Relaxed structures: Ia-3 Dy2O3(110) on R3m Sb2TeSe2(0001)

2 cells of Dy2O3(110) on 11 of Sb2TeSe2(0001), with [001] along [41-50]; the film is strained by +4.3% and −2.2% in the plane and −0.9% along its normal. The learned potential PET-MAD placed the film on the substrate, for up to three pairs of terminations. DFT then relaxed up to 6 Å on each side of the interface, with the rest of the substrate held and the rest of the film rigid, and the same atoms of each slab alone.

The strained slab of Ia-3 Dy2O3(110) alone (80 Dy and 120 O atoms), relaxed in r2SCAN+rVV10:
200
Lattice="-2.0567 10.6871 0 -14.3972 -3.5624 0 0 0 30.24" pbc="T T F"
O -2.039 2.727 6.6
O -10.265 6.29 6.6
O -5.407 1.771 6.668
O -13.634 5.333 6.668
O -12.994 0.617 6.834
Dy -7.308 2.831 6.789
O -9.478 3.209 6.83
Dy -15.535 6.394 6.789
O -6.824 7.742 6.833
O -3.308 10.333 6.83
Dy -11.236 1.855 7.009
Dy -3.998 3.56 7.002
Dy -12.225 7.122 7.002
Dy -5.066 8.979 7.009
Dy -15.138 0.804 7.183
Dy -8.967 7.929 7.183
O -12.292 -2.625 7.252
O -8.931 -1.726 7.265
O -6.121 4.5 7.253
O -2.761 5.399 7.264
Dy -1.858 1.295 8.288
Dy -10.085 4.857 8.288
O -10.694 0.483 8.511
O -4.524 7.607 8.511
Dy -12.531 -0.891 8.593
O -3.51 -0.395 8.586
O -7.512 1.671 8.569
O -11.737 3.168 8.586
O -15.739 5.233 8.569
Dy -6.361 6.234 8.594
Dy -5.369 0.842 8.687
Dy -13.596 4.405 8.687
O -6.518 -1.131 8.822
O -14.745 2.431 8.822
O -14.753 -0.59 8.853
Dy -8.643 -0.345 8.938
O -3.708 2.509 8.876
O -11.935 6.072 8.876
O -8.583 6.534 8.853
Dy -2.473 6.78 8.938
O -12.353 -2.561 10.223
O -6.182 4.564 10.223
O -1.336 0.281 10.306
O -9.563 3.843 10.306
Dy -10.977 1.932 10.352
Dy -4.806 9.056 10.352
O -8.778 -2.009 10.462
O -2.608 5.116 10.461
O -12.606 0.364 10.645
Dy -14.799 0.961 10.566
Dy -7.613 2.77 10.576
Dy -15.84 6.332 10.576
O -6.436 7.488 10.645
Dy -8.629 8.086 10.566
O -5.668 1.667 10.779
Dy -4.236 3.571 10.789
O -13.895 5.23 10.779
Dy -12.463 7.133 10.789
O -9.061 0.955 10.883
O -2.891 8.08 10.883
Dy -12.751 -1.336 12.165
O -6.64 -1.037 12.212
O -3.268 -0.634 12.25
O -14.867 2.525 12.212
O -11.495 2.929 12.25
Dy -6.58 5.788 12.165
O -14.895 -0.49 12.333
O -8.724 6.635 12.333
Dy -8.876 -0.714 12.39
Dy -1.644 1.071 12.417
Dy -9.871 4.634 12.417
Dy -2.706 6.411 12.39
O -3.468 2.321 12.485
O -11.695 5.883 12.485
O -13.887 -3.286 12.581
O -10.699 -2.068 12.568
Dy -5.1 0.591 12.643
O -7.717 3.838 12.581
Dy -13.327 4.153 12.643
O -4.529 5.057 12.568
O -9.185 0.9 13.929
O -3.015 8.025 13.929
O -12.52 -0.017 13.998
Dy -14.567 1.047 14.002
O -6.35 7.108 13.998
Dy -8.397 8.172 14.002
O -5.738 2.092 14.191
O -13.965 5.654 14.191
O -8.454 -1.931 14.322
Dy -11.21 1.862 14.255
Dy -4.013 3.643 14.256
O -2.284 5.194 14.322
Dy -12.24 7.206 14.256
Dy -5.04 8.986 14.255
O -1.673 0.178 14.511
Dy -7.853 2.676 14.508
O -9.9 3.741 14.511
Dy -16.08 6.239 14.508
O -5.005 -0.739 14.582
O -13.232 2.824 14.582
Dy -9.093 -0.429 15.867
O -14.704 -0.115 15.929
O -3.495 2.229 15.943
O -11.722 5.791 15.943
Dy -2.923 6.696 15.867
O -8.534 7.01 15.929
O -10.728 -2.158 16.025
O -4.558 4.967 16.025
Dy -12.55 -0.909 16.094
Dy -5.319 0.873 16.119
Dy -13.546 4.435 16.119
Dy -6.38 6.216 16.094
O -13.696 -2.912 16.179
O -7.526 4.213 16.179
O -10.925 0.796 16.261
O -7.552 1.197 16.299
Dy -1.444 1.496 16.346
O -15.779 4.759 16.299
Dy -9.671 5.059 16.346
O -4.755 7.921 16.261
O -5.157 -0.795 17.64
O -13.383 2.767 17.64
O -8.528 -1.503 17.74
Dy -3.798 3.713 17.726
O -2.358 5.622 17.74
Dy -12.025 7.276 17.726
O -1.578 -0.215 17.843
O -9.805 3.348 17.843
Dy -14.812 0.972 17.96
Dy -7.61 2.751 17.961
Dy -15.837 6.313 17.961
Dy -8.642 8.096 17.96
O -5.414 2.155 18.079
O -13.641 5.717 18.079
O -12.867 -0.117 18.182
Dy -11.428 1.791 18.194
O -6.697 7.008 18.182
Dy -5.258 8.915 18.194
O -1.84 2.737 18.28
O -10.067 6.299 18.28
O -13.839 -2.797 19.607
Dy -5.554 0.421 19.574
Dy -13.781 3.984 19.574
O -7.669 4.328 19.607
O -10.492 -2.396 19.654
O -7.71 1.285 19.724
O -4.322 4.729 19.654
O -15.938 4.848 19.724
Dy -8.845 -0.71 19.813
Dy -1.699 1.063 19.796
Dy -9.926 4.626 19.796
Dy -2.675 6.415 19.813
O -10.671 0.536 19.912
O -4.501 7.661 19.912
O -6.694 -1.542 20.015
Dy -12.293 -1.162 20.026
O -3.501 -0.31 19.987
O -14.921 2.021 20.015
O -11.728 3.253 19.987
Dy -6.123 5.963 20.026
O -5.338 1.807 21.334
O -13.565 5.37 21.334
O -2.031 2.687 21.36
Dy -7.397 2.852 21.399
O -10.258 6.249 21.36
Dy -15.624 6.414 21.399
O -12.915 0.333 21.643
O -6.745 7.458 21.643
O -1.247 -0.102 21.716
O -9.474 3.46 21.716
Dy -4.032 3.663 21.706
Dy -12.259 7.226 21.706
Dy -11.169 1.911 21.808
Dy -4.999 9.036 21.808
O -8.883 -1.573 21.935
O -2.713 5.552 21.935
O -12.23 -2.492 22.046
Dy -15.036 0.921 22.044
O -6.06 4.633 22.046
Dy -8.866 8.046 22.044
Dy -1.988 1.459 23.209
O -7.54 1.632 23.234
Dy -10.215 5.021 23.209
O -15.767 5.194 23.234
O -3.522 -0.197 23.276
O -11.749 3.366 23.276
Dy -12.542 -0.862 23.391
Dy -5.33 0.921 23.351
Dy -13.557 4.483 23.351
Dy -6.372 6.263 23.391
O -6.568 -1.009 23.485
O -10.708 0.331 23.465
O -14.795 2.554 23.485
O -4.538 7.456 23.465
Dy -8.576 -0.162 23.568
O -3.842 2.591 23.625
O -12.069 6.153 23.625
Dy -2.405 6.963 23.568
O -14.659 -0.779 23.655
O -8.488 6.346 23.655
